Relaxed structures: Fddd TiGe2(010) on F-43m BP(110)

4 cells of TiGe2(010) on 6 of BP(110), with [001] along [001]; the film is strained by +3.6% and −4.3% in the plane and −0.1% along its normal. The learned potential PET-MAD placed the film on the substrate, for up to three pairs of terminations. DFT then relaxed up to 6 Å on each side of the interface, with the rest of the substrate held and the rest of the film rigid, and the same atoms of each slab alone.

The interface (84 B, 48 Ge, 84 P and 24 Ti atoms), relaxed in r2SCAN+rVV10:
240
Lattice="0 9.0539 0 -9.6031 0 0 0 0 48" pbc="T T F"
P -6.402 1.087 6.835
P -3.201 1.087 6.835
P 0.001 1.087 6.835
P -6.402 5.614 6.835
P -3.201 5.614 6.835
P 0.001 5.614 6.835
B -8.002 2.029 7.306
B -4.801 2.029 7.306
B -1.599 2.029 7.306
B -8.002 6.556 7.306
B -4.801 6.556 7.306
B -1.599 6.556 7.306
B -6.402 0.004 8.553
B -3.201 0.004 8.553
B 0 0.004 8.553
P -8.002 3.427 8.576
P -4.801 3.427 8.576
P -1.6 3.427 8.576
B -6.402 4.531 8.553
B -3.201 4.531 8.553
B 0 4.531 8.553
P -8.002 7.954 8.576
P -4.801 7.954 8.576
P -1.6 7.954 8.576
P -6.401 1.128 10.174
P -3.2 1.128 10.174
P 0.001 1.128 10.174
B -8.002 2.262 10.187
B -4.801 2.262 10.187
B -1.599 2.262 10.187
P -6.401 5.655 10.174
P -3.2 5.655 10.174
P 0.001 5.655 10.174
B -8.002 6.789 10.187
B -4.801 6.789 10.187
B -1.599 6.789 10.187
B -6.402 0 11.78
B -3.201 0 11.78
B 0 0 11.78
P -8.003 3.395 11.78
P -4.802 3.395 11.78
P -1.601 3.395 11.78
B -6.402 4.527 11.78
B -3.201 4.527 11.78
B 0 4.527 11.78
P -8.003 7.922 11.78
P -4.802 7.922 11.78
P -1.601 7.922 11.78
P -6.402 1.132 13.381
P -3.201 1.132 13.381
P 0 1.132 13.381
B -8.003 2.264 13.381
B -4.802 2.264 13.381
B -1.601 2.264 13.381
P -6.402 5.659 13.381
P -3.201 5.659 13.381
P 0 5.659 13.381
B -8.003 6.79 13.381
B -4.802 6.79 13.381
B -1.601 6.79 13.381
B -6.402 0 14.981
B -3.201 0 14.981
B 0 0 14.981
P -8.003 3.395 14.981
P -4.802 3.395 14.981
P -1.601 3.395 14.981
B -6.402 4.527 14.981
B -3.201 4.527 14.981
B 0 4.527 14.981
P -8.003 7.922 14.981
P -4.802 7.922 14.981
P -1.601 7.922 14.981
P -6.402 1.132 16.582
P -3.201 1.132 16.582
P 0 1.132 16.582
B -8.003 2.264 16.582
B -4.802 2.264 16.582
B -1.601 2.264 16.582
P -6.402 5.659 16.582
P -3.201 5.659 16.582
P 0 5.659 16.582
B -8.003 6.79 16.582
B -4.802 6.79 16.582
B -1.601 6.79 16.582
B -6.402 0 18.182
B -3.201 0 18.182
B 0 0 18.182
P -8.003 3.395 18.182
P -4.802 3.395 18.182
P -1.601 3.395 18.182
B -6.402 4.527 18.182
B -3.201 4.527 18.182
B 0 4.527 18.182
P -8.003 7.922 18.182
P -4.802 7.922 18.182
P -1.601 7.922 18.182
P -6.402 1.132 19.783
P -3.201 1.132 19.783
P 0 1.132 19.783
B -8.003 2.264 19.783
B -4.802 2.264 19.783
B -1.601 2.264 19.783
P -6.402 5.659 19.783
P -3.201 5.659 19.783
P 0 5.659 19.783
B -8.003 6.79 19.783
B -4.802 6.79 19.783
B -1.601 6.79 19.783
B -6.402 0 21.383
B -3.201 0 21.383
B 0 0 21.383
P -8.003 3.395 21.383
P -4.802 3.395 21.383
P -1.601 3.395 21.383
B -6.402 4.527 21.383
B -3.201 4.527 21.383
B 0 4.527 21.383
P -8.003 7.922 21.383
P -4.802 7.922 21.383
P -1.601 7.922 21.383
P -6.408 1.136 22.974
P -3.198 1.132 22.982
P 0 1.134 23.004
B -8.004 2.272 22.995
B -4.802 2.265 22.979
B -1.602 2.264 22.978
P -6.404 5.66 22.989
P -3.201 5.664 22.983
P -0.002 5.657 22.987
B -8.01 6.79 22.981
B -4.803 6.792 22.984
B -1.595 6.793 22.993
B 0 0.014 24.63
P -8.002 3.409 24.608
P -4.801 3.394 24.578
P -1.608 3.401 24.567
B -6.397 4.539 24.6
B -3.207 4.539 24.583
B -0.007 4.523 24.592
P -8.016 7.915 24.583
P -4.805 7.937 24.574
P -1.59 7.921 24.609
B -6.417 9.048 24.556
B -3.191 9.041 24.575
P -6.414 1.133 26.127
B -4.806 2.207 26.136
P -3.195 1.114 26.161
B -7.982 2.285 26.22
B -1.615 2.264 26.156
P -0.015 5.64 26.202
P -6.385 5.689 26.21
P -3.22 5.696 26.177
B -8.024 6.759 26.172
B -4.801 6.845 26.191
B -1.605 6.791 26.223
P -9.601 1.162 26.273
B -6.465 0.016 27.694
P -4.778 3.31 27.711
P -1.658 3.458 27.673
B -6.301 4.506 27.705
B -3.295 4.539 27.721
P -8.024 7.933 27.7
B -3.172 0.03 27.779
B -9.584 4.491 27.823
P -4.843 8.012 27.799
B -0.025 9.049 27.843
P -7.908 3.43 27.858
P -1.594 7.883 27.888
Ge -4.429 5.636 29.239
Ge -6.945 1.283 29.281
Ge -2.815 1.51 29.332
Ge -0.064 5.93 29.354
Ti -6.106 3.63 29.885
Ge -0.097 1.271 29.982
Ti -1.347 3.573 30.02
Ti -3.593 8.087 29.975
Ti -8.49 8.092 30.052
Ge -7.279 5.808 30.655
Ge -4.878 1.324 30.831
Ge -2.367 5.935 30.873
Ge -8.543 3.596 31.208
Ge -3.708 3.642 31.248
Ge -6.067 8.1 31.176
Ge -1.225 8.217 31.343
Ti -7.337 1.333 31.945
Ti -2.493 1.331 32.043
Ti -4.898 5.878 31.997
Ti -0.072 5.901 32.099
Ge -1.257 3.55 32.794
Ge -6.116 3.586 32.799
Ge -3.691 8.128 32.818
Ge -8.475 8.154 32.836
Ge -0.078 1.333 33.433
Ge -7.286 5.864 33.385
Ge -4.903 1.337 33.456
Ge -2.494 5.851 33.476
Ti -8.49 3.604 34.148
Ti -3.697 3.589 34.143
Ti -6.078 8.127 34.137
Ti -1.286 8.141 34.161
Ge -7.295 1.334 34.959
Ge -2.493 1.334 34.959
Ge -4.894 5.861 34.959
Ge -0.092 5.861 34.959
Ge -6.092 3.597 35.587
Ge -1.29 3.597 35.587
Ge -8.492 8.124 35.587
Ge -3.691 8.124 35.587
Ti -4.893 1.335 36.354
Ti -0.091 1.335 36.354
Ti -7.294 5.862 36.354
Ti -2.492 5.862 36.354
Ge -8.491 3.591 37.136
Ge -3.69 3.591 37.136
Ge -6.091 8.118 37.136
Ge -1.289 8.118 37.136
Ge -7.288 1.327 37.713
Ge -2.487 1.327 37.713
Ge -4.888 5.854 37.713
Ge -0.086 5.854 37.713
Ti -6.093 3.596 38.401
Ti -1.292 3.596 38.401
Ti -8.494 8.123 38.401
Ti -3.693 8.123 38.401
Ge -4.891 1.334 39.366
Ge -0.089 1.334 39.366
Ge -7.291 5.861 39.366
Ge -2.49 5.861 39.366
Ge -8.481 3.599 39.904
Ge -3.68 3.599 39.904
Ge -6.081 8.126 39.904
Ge -1.279 8.126 39.904
Ti -7.29 1.332 40.499
Ti -2.489 1.332 40.499
Ti -4.89 5.859 40.499
Ti -0.088 5.859 40.499
Ge -6.064 3.58 41.221
Ge -1.263 3.58 41.221
Ge -8.465 8.107 41.221
Ge -3.664 8.107 41.221

The strained slab of Fddd TiGe2(010) alone (48 Ge and 24 Ti atoms), relaxed in r2SCAN+rVV10:
72
Lattice="0 9.0539 0 -9.6031 0 0 0 0 25.6" pbc="T T F"
Ge -2.504 1.345 6.792
Ge -7.31 1.365 6.792
Ge -4.871 5.86 6.788
Ge -0.07 5.86 6.797
Ti -6.108 3.631 7.528
Ti -1.319 3.626 7.529
Ti -8.508 8.158 7.535
Ti -3.72 8.152 7.535
Ge -4.902 1.379 8.096
Ge -0.101 1.379 8.103
Ge -7.285 5.913 8.101
Ge -2.496 5.906 8.101
Ge -8.511 3.655 8.571
Ge -3.712 3.652 8.611
Ge -6.109 8.182 8.63
Ge -1.31 8.18 8.591
Ti -7.309 1.379 9.63
Ti -2.506 1.384 9.63
Ti -4.911 5.911 9.633
Ti -0.11 5.912 9.627
Ge -6.111 3.642 10.327
Ge -1.301 3.645 10.325
Ge -8.512 8.169 10.326
Ge -3.702 8.172 10.328
Ge -4.907 1.382 10.906
Ge -0.105 1.382 10.907
Ge -7.314 5.907 10.907
Ge -2.508 5.909 10.907
Ti -8.508 3.644 11.663
Ti -3.706 3.646 11.657
Ti -6.108 8.171 11.655
Ti -1.306 8.173 11.662
Ge -7.308 1.381 12.491
Ge -2.507 1.381 12.491
Ge -4.908 5.908 12.491
Ge -0.106 5.908 12.491
Ge -6.105 3.644 13.119
Ge -1.304 3.644 13.119
Ge -8.506 8.171 13.119
Ge -3.705 8.171 13.119
Ti -4.907 1.382 13.886
Ti -0.105 1.382 13.886
Ti -7.308 5.909 13.886
Ti -2.506 5.909 13.886
Ge -8.505 3.639 14.667
Ge -3.704 3.639 14.667
Ge -6.104 8.165 14.667
Ge -1.303 8.165 14.667
Ge -7.302 1.374 15.245
Ge -2.5 1.374 15.245
Ge -4.901 5.901 15.245
Ge -0.1 5.901 15.245
Ti -6.107 3.643 15.932
Ti -1.306 3.643 15.932
Ti -8.508 8.17 15.932
Ti -3.706 8.17 15.932
Ge -4.904 1.381 16.897
Ge -0.103 1.381 16.897
Ge -7.305 5.908 16.897
Ge -2.504 5.908 16.897
Ge -8.495 3.646 17.435
Ge -3.694 3.646 17.435
Ge -6.094 8.173 17.435
Ge -1.293 8.173 17.435
Ti -7.304 1.379 18.031
Ti -2.503 1.379 18.031
Ti -4.903 5.906 18.031
Ti -0.102 5.906 18.031
Ge -6.078 3.627 18.753
Ge -1.277 3.627 18.753
Ge -8.479 8.154 18.753
Ge -3.677 8.154 18.753
